Relaxed structures: Fm-3m KH(110) on Pnma CsPbBr3(010)

6 cells of KH(110) on 2 of CsPbBr3(010), with [1-10] along [101]; the film is strained by +4.2% and −4.2% in the plane and +0.6% along its normal. The learned potential PET-MAD placed the film on the substrate, for up to three pairs of terminations. DFT then relaxed up to 6 Å on each side of the interface, with the rest of the substrate held and the rest of the film rigid, and the same atoms of each slab alone.

The interface (48 Br, 16 Cs, 60 H, 60 K and 16 Pb atoms), relaxed in r2SCAN+rVV10:
200
Lattice="7.9385 8.429 0 -7.9385 8.429 0 0 0 56" pbc="T T F"
Br 3.622 4.257 7.458
Br -7.605 8.458 7.454
Br 0.334 8.458 7.454
Br 3.622 12.686 7.458
Cs -0.029 3.66 7.74
Cs -3.928 7.874 7.741
Cs 4.011 7.874 7.741
Cs -0.029 12.089 7.74
Br -1.514 5.88 10.062
Br -2.453 10.093 10.06
Br 5.485 10.093 10.06
Br -1.514 14.309 10.062
Pb 3.96 4.213 10.381
Pb -7.927 8.424 10.377
Pb 0.011 8.424 10.377
Pb 3.96 12.642 10.381
Br 1.503 2.573 10.85
Br -5.47 6.785 10.85
Br 2.468 6.785 10.85
Br 1.503 11.002 10.85
Br -3.457 4.184 13.412
Cs 0.179 4.796 13.412
Br -0.513 8.398 13.412
Br 7.426 8.398 13.412
Cs -4.148 9.011 13.412
Cs 3.791 9.011 13.412
Br -3.457 12.613 13.412
Cs 0.179 13.225 13.412
Br 1.507 2.561 15.943
Br -5.476 6.776 15.943
Br 2.463 6.776 15.943
Br 1.507 10.99 15.943
Pb 0 0 16.351
Pb -3.969 4.215 16.351
Pb 3.969 4.215 16.351
Pb 0 8.429 16.351
Br -1.507 5.868 16.76
Br -2.463 10.082 16.76
Br 5.476 10.082 16.76
Br -1.507 14.297 16.76
Cs -0.179 3.633 19.291
Br 3.457 4.245 19.291
Cs -3.791 7.847 19.291
Cs 4.148 7.847 19.291
Br -7.426 8.46 19.291
Br 0.513 8.46 19.291
Cs -0.179 12.062 19.291
Br 3.457 12.674 19.291
Br -1.507 5.868 21.822
Br -2.463 10.082 21.822
Br 5.476 10.082 21.822
Br -1.507 14.297 21.822
Pb 0 0 22.23
Pb -3.969 4.215 22.23
Pb 3.969 4.215 22.23
Pb 0 8.429 22.23
Br 1.507 2.561 22.638
Br -5.476 6.776 22.638
Br 2.463 6.776 22.638
Br 1.507 10.99 22.638
Cs 3.843 8.942 24.938
Cs 0.247 4.934 25.037
Cs -3.912 9.051 24.952
Cs -0.202 12.942 25.099
Br -3.415 4.117 25.203
Br 7.497 8.216 25.192
Br -0.29 8.55 25.19
Br -3.845 12.753 25.186
Br -2.006 10.97 28.028
Br 1.772 6.508 28.147
Br -5.103 8.002 28.168
Br -0.106 3.084 28.275
Br 4.748 9.523 28.331
Br 1.746 12.488 28.286
Pb -0.014 0.102 28.383
Pb -3.29 4.05 28.429
Pb 1.06 9.255 28.586
Pb -4.618 11.91 28.572
Br -1.236 14.523 29.79
H 3.856 4.762 29.944
H -0.361 9.07 29.916
Br -1.64 6.239 30.036
K -2.977 8.993 30.329
K 3.834 7.338 30.408
H 2.021 9.371 30.402
H -4.914 10.919 30.399
H 0.32 0.374 30.46
H 4.269 12.193 30.503
K -5.756 6.149 30.614
K -0.333 11.682 30.613
K 1.026 4.744 30.705
K -1.663 2.048 30.933
K 0.23 8.14 32.341
K -6.195 9.702 32.53
K 2.917 10.903 32.472
K -3.62 12.479 32.495
H 2.315 6.147 32.602
H -4.427 7.532 32.626
H -1.739 10.393 32.579
H 1.032 13.095 32.642
H -0.31 3.363 32.747
H 5 8.905 32.676
K -0.912 15.389 32.739
K -2.53 5.348 32.79
H 1.577 9.597 34.501
H -4.954 11.091 34.545
H -2.313 13.872 34.534
K 0.994 4.755 34.622
K -5.664 6.109 34.64
H -1.049 6.822 34.553
K 3.573 7.547 34.565
H -7.576 8.283 34.616
K -2.997 8.954 34.552
K -0.347 11.707 34.588
H 4.222 12.352 34.625
K -1.659 1.909 34.679
H -0.357 3.315 36.596
K -2.341 5.422 36.596
H 2.289 6.125 36.596
H -4.326 7.53 36.596
K 0.305 8.232 36.596
H 4.935 8.934 36.596
K -6.311 9.637 36.596
H -1.68 10.339 36.596
K 2.951 11.042 36.596
K -3.665 12.447 36.596
H 0.966 13.149 36.596
K -1.018 15.256 36.596
K -1.68 1.91 38.596
H -3.665 4.018 38.596
K 0.966 4.72 38.596
K -5.649 6.125 38.596
H -1.018 6.827 38.596
K 3.612 7.53 38.596
H -7.634 8.232 38.596
K -3.003 8.934 38.596
H 1.628 9.637 38.596
H -4.988 11.042 38.596
K -0.357 11.744 38.596
H -2.342 13.851 38.596
H -0.357 3.315 40.596
K -2.341 5.422 40.596
H 2.289 6.125 40.596
H -4.326 7.53 40.596
K 0.305 8.232 40.596
H 4.935 8.934 40.596
K -6.311 9.637 40.596
H -1.68 10.339 40.596
K 2.951 11.042 40.596
K -3.665 12.447 40.596
H 0.966 13.149 40.596
K -1.018 15.256 40.596
K -1.68 1.91 42.595
H -3.665 4.018 42.595
K 0.966 4.72 42.595
K -5.649 6.125 42.595
H -1.018 6.827 42.595
K 3.612 7.53 42.595
H -7.634 8.232 42.595
K -3.003 8.934 42.595
H 1.628 9.637 42.595
H -4.988 11.042 42.595
K -0.357 11.744 42.595
H -2.342 13.851 42.595
H -0.359 3.317 44.549
H 2.287 6.127 44.549
H -4.328 7.532 44.549
H 4.934 8.937 44.549
H -1.682 10.341 44.549
H 0.964 13.151 44.549
K -2.351 5.423 44.598
K 0.296 8.233 44.598
K -6.32 9.638 44.598
K 2.942 11.043 44.598
K -3.674 12.448 44.598
K -1.028 15.257 44.598
K -1.672 1.918 46.595
K 0.974 4.728 46.595
K -5.641 6.133 46.595
K 3.62 7.537 46.595
K -2.995 8.942 46.595
K -0.349 11.752 46.595
H -3.67 4.014 46.666
H -1.024 6.824 46.666
H -7.639 8.229 46.666
H 1.622 9.633 46.666
H -4.993 11.038 46.666
H -2.347 13.848 46.666
H -0.351 3.329 48.449
H 2.295 6.138 48.449
H -4.321 7.543 48.449
H 4.941 8.948 48.449
H -1.674 10.353 48.449
H 0.972 13.162 48.449
K -2.347 5.419 48.548
K 0.299 8.229 48.548
K -6.316 9.634 48.548
K 2.945 11.039 48.548
K -3.67 12.443 48.548
K -1.024 15.253 48.548

The strained slab of Fm-3m KH(110) alone (60 H and 60 K atoms), relaxed in r2SCAN+rVV10:
120
Lattice="7.9385 8.429 0 -7.9385 8.429 0 0 0 32" pbc="T T F"
K -1.695 1.907 7.063
K 0.958 4.718 7.063
K -5.651 6.115 7.06
K 3.601 7.528 7.067
K -3.002 8.932 7.058
H 1.608 9.652 7.148
H -4.986 11.042 7.145
K -0.38 11.755 7.062
H -3.667 4.028 7.152
H -1.022 6.829 7.152
H -7.64 8.235 7.152
H -2.358 13.866 7.153
H -0.365 3.314 8.933
H 2.277 6.128 8.94
H -4.33 7.528 8.937
H 4.924 8.935 8.947
H -1.694 10.348 8.941
H 0.958 13.153 8.94
K -2.35 5.425 8.99
K 0.3 8.238 8.992
K -6.309 9.631 8.984
K 2.943 11.039 8.99
K -3.674 12.449 8.996
K -1.026 15.257 8.992
K -1.668 1.912 10.994
H -3.67 4.012 11.039
K 0.956 4.727 10.996
K -5.645 6.129 10.996
H -1.024 6.827 11.037
K 3.61 7.534 11.003
H -7.636 8.224 11.037
K -2.996 8.938 10.994
H 1.611 9.64 11.034
H -5.007 11.046 11.033
K -0.36 11.751 11
H -2.353 13.852 11.038
H -0.358 3.314 12.991
K -2.343 5.421 12.991
H 2.288 6.123 12.991
H -4.327 7.528 12.991
K 0.304 8.23 12.991
H 4.934 8.933 12.991
K -6.312 9.635 12.991
H -1.681 10.338 12.991
K 2.95 11.04 12.991
K -3.666 12.445 12.991
H 0.965 13.147 12.991
K -1.02 15.255 12.991
K -1.681 1.909 14.991
H -3.666 4.016 14.991
K 0.965 4.718 14.991
K -5.65 6.123 14.991
H -1.02 6.826 14.991
K 3.611 7.528 14.991
H -7.635 8.23 14.991
K -3.004 8.933 14.991
H 1.627 9.635 14.991
H -4.989 11.04 14.991
K -0.358 11.743 14.991
H -2.343 13.85 14.991
H -0.358 3.314 16.99
K -2.343 5.421 16.99
H 2.288 6.123 16.99
H -4.327 7.528 16.99
K 0.304 8.23 16.99
H 4.934 8.933 16.99
K -6.312 9.635 16.99
H -1.681 10.338 16.99
K 2.95 11.04 16.99
K -3.666 12.445 16.99
H 0.965 13.147 16.99
K -1.02 15.255 16.99
K -1.681 1.909 18.99
H -3.666 4.016 18.99
K 0.965 4.718 18.99
K -5.65 6.123 18.99
H -1.02 6.826 18.99
K 3.611 7.528 18.99
H -7.635 8.23 18.99
K -3.004 8.933 18.99
H 1.627 9.635 18.99
H -4.989 11.04 18.99
K -0.358 11.743 18.99
H -2.343 13.85 18.99
H -0.36 3.316 20.944
H 2.286 6.125 20.944
H -4.329 7.53 20.944
H 4.932 8.935 20.944
H -1.683 10.34 20.944
H 0.963 13.149 20.944
K -2.352 5.422 20.993
K 0.294 8.232 20.993
K -6.321 9.636 20.993
K 2.941 11.041 20.993
K -3.675 12.446 20.993
K -1.029 15.256 20.993
K -1.673 1.916 22.99
K 0.973 4.726 22.99
K -5.642 6.131 22.99
K 3.619 7.536 22.99
K -2.996 8.941 22.99
K -0.35 11.75 22.99
H -3.671 4.012 23.06
H -1.025 6.822 23.06
H -7.641 8.227 23.06
H 1.621 9.632 23.06
H -4.994 11.037 23.06
H -2.348 13.846 23.06
H -0.352 3.327 24.843
H 2.294 6.137 24.843
H -4.322 7.542 24.843
H 4.94 8.946 24.843
H -1.675 10.351 24.843
H 0.971 13.161 24.843
K -2.348 5.418 24.942
K 0.298 8.227 24.942
K -6.317 9.632 24.942
K 2.944 11.037 24.942
K -3.671 12.442 24.942
K -1.025 15.251 24.942

The interface (48 Br, 16 Cs, 60 H, 60 K and 16 Pb atoms), relaxed in r2SCAN+rVV10:
200
Lattice="7.9385 8.429 0 -7.9385 8.429 0 0 0 56" pbc="T T F"
Br 1.505 2.503 7.327
Br -5.462 6.724 7.328
Br 2.477 6.724 7.328
Br 1.505 10.932 7.327
Pb 0.044 8.354 7.55
Pb -4.011 12.571 7.55
Pb 3.928 12.571 7.55
Pb 0.044 16.783 7.55
Br -1.63 5.936 8.115
Br -2.333 10.151 8.109
Br 5.606 10.151 8.109
Br -1.63 14.365 8.115
Cs -0.17 3.653 10.427
Br 3.457 4.221 10.38
Cs -3.786 7.87 10.425
Cs 4.153 7.87 10.425
Br -7.423 8.433 10.376
Br 0.515 8.433 10.376
Cs -0.171 12.082 10.427
Br 3.457 12.65 10.38
Br -1.507 5.868 12.972
Br -2.463 10.082 12.972
Br 5.476 10.082 12.972
Br -1.507 14.297 12.972
Pb 0 0 13.381
Pb -3.969 4.215 13.381
Pb 3.969 4.215 13.381
Pb 0 8.429 13.381
Br 1.507 2.561 13.789
Br -5.476 6.776 13.789
Br 2.463 6.776 13.789
Br 1.507 10.99 13.789
Br -3.457 4.184 16.32
Cs 0.179 4.796 16.32
Br -0.513 8.398 16.32
Br 7.426 8.398 16.32
Cs -4.148 9.011 16.32
Cs 3.791 9.011 16.32
Br -3.457 12.613 16.32
Cs 0.179 13.225 16.32
Br 1.507 2.561 18.851
Br -5.476 6.776 18.851
Br 2.463 6.776 18.851
Br 1.507 10.99 18.851
Pb 0 0 19.259
Pb -3.969 4.215 19.259
Pb 3.969 4.215 19.259
Pb 0 8.429 19.259
Br -1.507 5.868 19.667
Br -2.463 10.082 19.667
Br 5.476 10.082 19.667
Br -1.507 14.297 19.667
Cs -0.179 3.633 22.198
Br 3.457 4.245 22.198
Cs -3.791 7.847 22.198
Cs 4.148 7.847 22.198
Br -7.426 8.46 22.198
Br 0.513 8.46 22.198
Cs -0.179 12.062 22.198
Br 3.457 12.674 22.198
Br -1.583 5.921 24.673
Br -2.343 10.114 24.723
Br 5.496 10.097 24.781
Br -1.562 14.258 24.895
Pb 7.899 8.401 25.114
Br 1.585 2.404 25.167
Pb 0.055 8.385 25.205
Pb -3.989 12.579 25.159
Pb 3.949 12.63 25.177
Br -5.656 6.592 25.278
Br 2.51 6.748 25.564
Br 1.603 10.88 25.9
Cs 0.139 4.496 27.676
Cs -4.064 8.611 27.674
Br -0.008 0.345 28.113
Br -3.534 4.602 28.123
Br -0.53 8.054 28.111
Cs 4.096 8.995 28.079
Br -4.08 12.226 28.143
Cs -0.033 13.191 28.119
K 1.935 2.278 30.648
K -2.048 6.475 30.644
H 0.01 4.393 30.748
H 2.777 7.353 30.738
H -4.035 8.625 30.751
K 0.602 9.333 30.8
H -1.161 11.58 30.775
H 1.141 14.247 30.841
K 4.574 5.146 30.888
H 5.094 10.023 30.875
K 3.196 12.203 30.932
K 7.163 7.984 31.025
K -1.371 3.054 32.644
K 1.286 5.847 32.609
H -0.715 7.915 32.645
K -2.674 10.059 32.584
H 0.626 0.958 32.721
H 3.251 3.701 32.665
H -3.357 5.158 32.702
K -5.337 7.263 32.658
H 5.87 6.533 32.817
K 3.878 8.667 32.796
H 1.903 10.747 32.771
K -0.057 12.871 32.801
K 1.938 2.337 34.696
H -0.051 4.45 34.709
K -2.036 6.552 34.693
H 2.562 7.232 34.744
H -4.011 8.66 34.709
K 0.571 9.341 34.734
H -1.403 11.448 34.743
K 4.548 5.119 34.754
K 7.233 7.964 34.775
H 5.251 10.069 34.752
K 3.27 12.17 34.755
H 1.284 14.287 34.754
H 0.604 0.926 36.723
K -1.381 3.034 36.723
H 3.25 3.736 36.723
H -3.366 5.141 36.723
K 1.265 5.843 36.723
H 5.896 6.546 36.723
K -5.35 7.248 36.723
H -0.72 7.951 36.723
K 3.911 8.653 36.723
K -2.704 10.058 36.723
H 1.926 10.76 36.723
K -0.058 12.867 36.723
K 1.927 2.331 38.723
H -0.058 4.439 38.723
K 4.573 5.141 38.723
K -2.043 6.546 38.723
H 2.588 7.248 38.723
K 7.219 7.951 38.723
H -4.027 8.653 38.723
K 0.604 9.355 38.723
H 5.234 10.058 38.723
H -1.381 11.463 38.723
K 3.25 12.165 38.723
H 1.265 14.272 38.723
H 0.604 0.926 40.722
K -1.381 3.034 40.722
H 3.25 3.736 40.722
H -3.366 5.141 40.722
K 1.265 5.843 40.722
H 5.896 6.546 40.722
K -5.35 7.248 40.722
H -0.72 7.951 40.722
K 3.911 8.653 40.722
K -2.704 10.058 40.722
H 1.926 10.76 40.722
K -0.058 12.867 40.722
K 1.927 2.331 42.722
H -0.058 4.439 42.722
K 4.573 5.141 42.722
K -2.043 6.546 42.722
H 2.588 7.248 42.722
K 7.219 7.951 42.722
H -4.027 8.653 42.722
K 0.604 9.355 42.722
H 5.234 10.058 42.722
H -1.381 11.463 42.722
K 3.25 12.165 42.722
H 1.265 14.272 42.722
H 0.602 0.929 44.675
K -1.39 3.035 44.725
H 3.248 3.738 44.675
H -3.368 5.143 44.675
K 1.256 5.844 44.725
H 5.894 6.548 44.675
K -5.359 7.249 44.725
H -0.721 7.953 44.675
K 3.902 8.654 44.725
K -2.713 10.059 44.725
H 1.925 10.762 44.675
K -0.067 12.868 44.725
K 1.935 2.339 46.722
K 4.581 5.149 46.722
K -2.035 6.553 46.722
K 7.227 7.958 46.722
K 0.611 9.363 46.722
K 3.258 12.173 46.722
H -0.064 4.435 46.792
H 2.583 7.245 46.792
H -4.033 8.649 46.792
H 5.229 10.054 46.792
H -1.387 11.459 46.792
H 1.259 14.269 46.792
H 0.609 0.94 48.575
H 3.255 3.749 48.575
H -3.36 5.154 48.575
H 5.902 6.559 48.575
H -0.714 7.964 48.575
H 1.932 10.774 48.575
K -1.387 3.03 48.675
K 1.26 5.84 48.675
K -5.356 7.245 48.675
K 3.906 8.65 48.675
K -2.71 10.055 48.675
K -0.064 12.864 48.675
